Relaxed structures: P63/mmc Zr2InN(0001) on P42/mnm MgSb2O6(001)

12 cells of Zr2InN(0001) on 5 of MgSb2O6(001), with [11-20] along [110]; the film is strained by +0.1% and −3.7% in the plane and +1.3% along its normal. The learned potential PET-MAD placed the film on the substrate, for up to three pairs of terminations. DFT then relaxed up to 6 Å on each side of the interface, with the rest of the substrate held and the rest of the film rigid, and the same atoms of each slab alone.

The interface (24 In, 20 Mg, 24 N, 120 O, 40 Sb and 48 Zr atoms), relaxed in r2SCAN+rVV10:
276
Lattice="4.6503 4.6503 0 -13.9509 9.3006 0 0 0 46.08" pbc="T T F"
O -1.277 3.37 6.8
O -8.02 5.928 6.803
O -3.37 5.928 6.803
O 1.28 5.928 6.803
O -10.577 8.02 6.8
O -5.927 8.02 6.8
O -1.277 8.02 6.8
O -12.67 10.578 6.803
O -8.02 10.578 6.803
O -10.577 12.67 6.8
Sb 0 0 7.239
Sb -4.65 4.65 7.239
Sb 0 4.65 7.239
Sb -9.3 9.3 7.239
Sb -4.65 9.3 7.239
Mg -2.326 2.324 8.414
Mg 2.325 2.324 8.414
Mg -6.976 6.974 8.414
Mg -2.326 6.974 8.414
Mg -6.976 11.624 8.414
O -0.915 0.913 8.715
O -3.736 3.735 8.715
O 0.915 3.735 8.715
O -5.565 5.564 8.715
O -0.915 5.564 8.715
O -8.386 8.385 8.715
O -3.736 8.385 8.715
O -10.215 10.214 8.715
O -5.565 10.214 8.715
O -8.386 13.035 8.715
O 1.405 1.403 10.212
O -1.405 3.246 10.211
O 3.245 3.246 10.211
O -7.896 6.054 10.212
O -3.246 6.054 10.212
O 1.405 6.054 10.212
O -10.706 7.896 10.211
O -6.056 7.896 10.211
O -1.405 7.896 10.211
O -7.896 10.704 10.212
Sb -4.649 4.649 10.251
Sb 0.001 4.649 10.251
Sb -9.3 9.299 10.251
Sb -4.649 9.299 10.251
Sb -9.3 13.949 10.251
O -0.921 0.924 11.716
Sb -2.325 2.325 11.71
Sb 2.326 2.325 11.71
O -3.727 3.727 11.717
O 0.923 3.727 11.717
O -5.572 5.574 11.716
O -0.921 5.574 11.716
Sb -6.975 6.975 11.71
Sb -2.325 6.975 11.71
O -8.377 8.378 11.717
O -3.727 8.378 11.717
O -10.222 10.225 11.716
O -5.572 10.225 11.716
Sb -6.975 11.625 11.71
O -8.377 13.028 11.717
Mg 0 0 13.279
O 1.437 1.437 13.279
O -1.437 3.213 13.279
O 3.213 3.213 13.279
Mg -4.65 4.65 13.279
Mg 0 4.65 13.279
O -7.864 6.087 13.279
O -3.213 6.087 13.279
O 1.437 6.087 13.279
O -10.737 7.864 13.279
O -6.087 7.864 13.279
O -1.437 7.864 13.279
Mg -9.301 9.301 13.279
Mg -4.65 9.301 13.279
O -7.864 10.737 13.279
Sb -2.325 2.325 14.83
Sb 2.325 2.325 14.83
Sb -6.975 6.975 14.83
Sb -2.325 6.975 14.83
Sb -6.975 11.626 14.83
O -0.921 0.921 14.865
O -3.729 3.729 14.865
O 0.921 3.729 14.865
O -5.571 5.571 14.865
O -0.921 5.571 14.865
O -8.38 8.38 14.865
O -3.729 8.38 14.865
O -10.221 10.221 14.865
O -5.571 10.221 14.865
O -8.38 13.03 14.865
O 1.404 1.404 16.321
O -1.404 3.246 16.321
O 3.246 3.246 16.321
O -7.896 6.055 16.321
O -3.246 6.055 16.321
O 1.404 6.055 16.321
O -10.705 7.896 16.321
O -6.055 7.896 16.321
O -1.404 7.896 16.321
O -7.896 10.705 16.321
Sb 0 0 16.356
Sb -4.65 4.65 16.356
Sb 0 4.65 16.356
Sb -9.301 9.301 16.356
Sb -4.65 9.301 16.356
O -0.888 0.888 17.906
Mg -2.325 2.325 17.906
Mg 2.325 2.325 17.906
O -3.762 3.762 17.906
O 0.888 3.762 17.906
O -5.539 5.539 17.906
O -0.888 5.539 17.906
Mg -6.975 6.975 17.906
Mg -2.325 6.975 17.906
O -8.412 8.412 17.906
O -3.762 8.412 17.906
O -10.189 10.189 17.906
O -5.539 10.189 17.906
Mg -6.975 11.626 17.906
O -8.412 13.063 17.906
Sb -0.006 4.641 19.438
Sb -4.654 4.651 19.441
O -1.44 3.264 19.504
O 1.404 6.037 19.527
O -7.909 6.118 19.51
O -3.272 6.064 19.476
O -10.675 7.89 19.512
O -6.04 7.939 19.508
O -1.405 7.896 19.471
Sb -9.285 9.309 19.465
Sb -4.63 9.335 19.457
O -12.552 10.656 19.45
O -7.861 10.698 19.538
O -10.713 12.52 19.485
Sb -9.319 13.918 19.459
O 0.885 3.656 20.907
O -5.643 5.564 20.917
O -0.952 5.576 20.932
Sb -2.324 6.979 20.932
Sb -11.667 11.561 20.932
O -0.906 0.912 20.951
O -3.808 3.685 20.951
Sb -6.982 7.062 20.999
O -8.391 8.43 21.015
O -3.661 8.437 20.951
O -10.227 10.211 20.952
O -5.498 10.267 20.991
Sb -6.923 11.639 21.029
O -8.352 13.027 20.97
Sb -2.321 2.323 21.051
Mg -0.117 4.507 22.406
Mg -4.747 4.599 22.435
O -3.352 6.061 22.376
O -10.701 12.482 22.378
O -1.506 3.189 22.545
O 1.355 5.881 22.482
O -6.014 8.007 22.485
O -12.509 10.729 22.544
Mg -0.059 0.052 22.576
O -7.776 6.203 22.641
O -1.478 7.771 22.631
O -10.665 7.883 22.615
Mg -4.523 9.39 22.562
Mg -9.37 9.464 22.642
O -7.774 10.718 22.624
Sb 2.392 2.545 24.039
Sb -6.226 6.63 23.954
Sb -2.711 6.949 24.024
Sb -7.541 12.24 23.994
O -3.792 8.544 24.232
O 3.402 4.605 24.41
Sb 1.953 6.038 24.427
O -10.128 10.519 24.38
O -8.261 9.145 25.556
O -6.29 4.802 25.745
O -4.857 10.419 25.66
O -0.174 3.417 25.779
O -3.274 4.212 25.781
O -0.849 6.54 25.814
O -13.133 9.678 25.765
Zr -3.531 9.026 26.494
Zr -9.633 10.525 26.506
Zr 3.594 4.444 26.616
Zr -8.916 7.506 26.628
Zr -6.614 9.84 26.636
Zr 1.157 2.13 26.763
Zr -1.904 2.927 26.797
Zr -4.995 3.626 26.84
Zr 0.403 5.17 26.788
Zr -2.676 5.931 26.847
Zr -5.827 6.66 26.89
Zr -11.999 8.307 26.865
N 1.747 3.909 28.038
N -7.68 6.154 27.983
N -5.281 8.578 27.954
N -11.423 10.117 27.997
N -6.017 11.59 28.002
N -9.18 12.422 28.001
N -0.585 1.546 28.058
N -1.401 4.678 28.13
N -4.51 5.439 28.106
N 0.949 6.99 28.079
N -2.212 7.788 28.058
N -8.4 9.339 28.155
Zr 2.239 5.689 29.349
Zr -4.02 7.267 29.333
Zr -7.091 8.018 29.283
Zr -10.177 8.808 29.307
Zr -13.262 9.58 29.339
Zr -4.778 10.329 29.276
Zr -7.86 11.129 29.301
Zr -10.911 11.899 29.27
Zr -0.077 3.386 29.375
Zr -3.217 4.147 29.403
Zr -6.352 4.921 29.356
Zr -0.871 6.477 29.389
In 1.21 2.059 31.826
In -1.89 2.834 31.826
In -4.99 3.61 31.826
In 3.535 4.385 31.826
In 0.435 5.16 31.826
In -2.665 5.935 31.826
In -5.765 6.71 31.826
In -8.866 7.485 31.826
In -11.966 8.26 31.826
In -3.44 9.035 31.826
In -6.54 9.81 31.826
In -9.641 10.585 31.826
Zr -0.106 3.375 34.317
Zr -3.206 4.15 34.317
Zr -6.306 4.925 34.317
Zr 2.22 5.7 34.317
Zr -0.881 6.475 34.317
Zr -3.981 7.25 34.317
Zr -7.081 8.025 34.317
Zr -10.181 8.8 34.317
Zr -13.281 9.576 34.317
Zr -4.756 10.351 34.317
Zr -7.856 11.126 34.317
Zr -10.956 11.901 34.317
N -0.621 1.567 35.606
N 1.704 3.892 35.606
N -1.396 4.667 35.606
N -4.497 5.442 35.606
N -7.597 6.217 35.606
N 0.929 6.992 35.606
N -2.171 7.767 35.606
N -5.272 8.542 35.606
N -8.372 9.317 35.606
N -11.472 10.092 35.606
N -6.047 11.642 35.606
N -9.147 12.417 35.606
Zr 1.184 2.087 36.857
Zr -1.916 2.862 36.857
Zr -5.016 3.637 36.857
Zr 3.509 4.412 36.857
Zr 0.409 5.187 36.857
Zr -2.691 5.962 36.857
Zr -5.791 6.737 36.857
Zr -8.892 7.512 36.857
Zr -11.992 8.287 36.857
Zr -3.466 9.062 36.857
Zr -6.566 9.837 36.857
Zr -9.667 10.612 36.857
In -0.118 3.387 39.382
In -3.218 4.162 39.382
In -6.318 4.937 39.382
In 2.207 5.712 39.382
In -0.893 6.487 39.382
In -3.993 7.262 39.382
In -7.093 8.037 39.382
In -10.194 8.812 39.382
In -13.294 9.587 39.382
In -4.768 10.362 39.382
In -7.868 11.137 39.382
In -10.969 11.912 39.382

The strained slab of P63/mmc Zr2InN(0001) alone (24 In, 24 N and 48 Zr atoms), relaxed in r2SCAN+rVV10:
96
Lattice="4.6503 4.6503 0 -13.9509 9.3006 0 0 0 25.6" pbc="T T F"
Zr 1.36 2.14 6.52
Zr -1.74 2.915 6.52
Zr -4.84 3.69 6.52
Zr 3.685 4.465 6.52
Zr 0.585 5.24 6.52
Zr -2.515 6.015 6.52
Zr -5.615 6.79 6.52
Zr -8.716 7.565 6.52
Zr -11.816 8.34 6.52
Zr -3.29 9.115 6.52
Zr -6.39 9.89 6.52
Zr -9.491 10.665 6.52
N -0.453 1.63 7.791
N -3.553 2.405 7.791
N 1.872 3.955 7.791
N -1.228 4.73 7.791
N -4.328 5.505 7.791
N -7.428 6.28 7.791
N -10.528 7.055 7.791
N -2.003 7.83 7.791
N -5.103 8.605 7.791
N -8.203 9.38 7.791
N -11.303 10.155 7.791
N -8.978 12.48 7.791
Zr 0.066 3.438 9.034
Zr -3.034 4.213 9.034
Zr -6.135 4.988 9.034
Zr 2.391 5.763 9.034
Zr -0.709 6.538 9.034
Zr -3.809 7.313 9.034
Zr -6.91 8.088 9.034
Zr -10.01 8.863 9.034
Zr -13.11 9.638 9.034
Zr -4.584 10.413 9.034
Zr -7.685 11.188 9.034
Zr -10.785 11.963 9.034
In 1.381 2.122 11.532
In -1.719 2.897 11.532
In -4.82 3.672 11.532
In 3.706 4.447 11.532
In 0.606 5.222 11.532
In -2.494 5.997 11.532
In -5.595 6.772 11.532
In -8.695 7.547 11.532
In -11.795 8.322 11.532
In -3.269 9.097 11.532
In -6.37 9.872 11.532
In -9.47 10.648 11.532
Zr 0.065 3.438 14.023
Zr -3.035 4.213 14.023
Zr -6.135 4.988 14.023
Zr 2.39 5.763 14.023
Zr -0.71 6.538 14.023
Zr -3.81 7.313 14.023
Zr -6.91 8.088 14.023
Zr -10.011 8.863 14.023
Zr -13.111 9.638 14.023
Zr -4.585 10.413 14.023
Zr -7.685 11.188 14.023
Zr -10.786 11.963 14.023
N -0.451 1.629 15.312
N -3.551 2.404 15.312
N 1.875 3.954 15.312
N -1.226 4.729 15.312
N -4.326 5.504 15.312
N -7.426 6.279 15.312
N -10.526 7.054 15.312
N -2.001 7.83 15.312
N -5.101 8.605 15.312
N -8.201 9.38 15.312
N -11.301 10.155 15.312
N -8.976 12.48 15.312
Zr 1.355 2.149 16.562
Zr -1.745 2.924 16.562
Zr -4.846 3.699 16.562
Zr 3.68 4.474 16.562
Zr 0.58 5.249 16.562
Zr -2.521 6.024 16.562
Zr -5.621 6.799 16.562
Zr -8.721 7.574 16.562
Zr -11.821 8.35 16.562
Zr -3.296 9.124 16.562
Zr -6.396 9.9 16.562
Zr -9.496 10.675 16.562
In 0.053 3.449 19.087
In -3.047 4.224 19.087
In -6.148 5 19.087
In 2.378 5.775 19.087
In -0.722 6.55 19.087
In -3.822 7.325 19.087
In -6.923 8.1 19.087
In -10.023 8.875 19.087
In -13.123 9.65 19.087
In -4.598 10.425 19.087
In -7.698 11.2 19.087
In -10.798 11.975 19.087
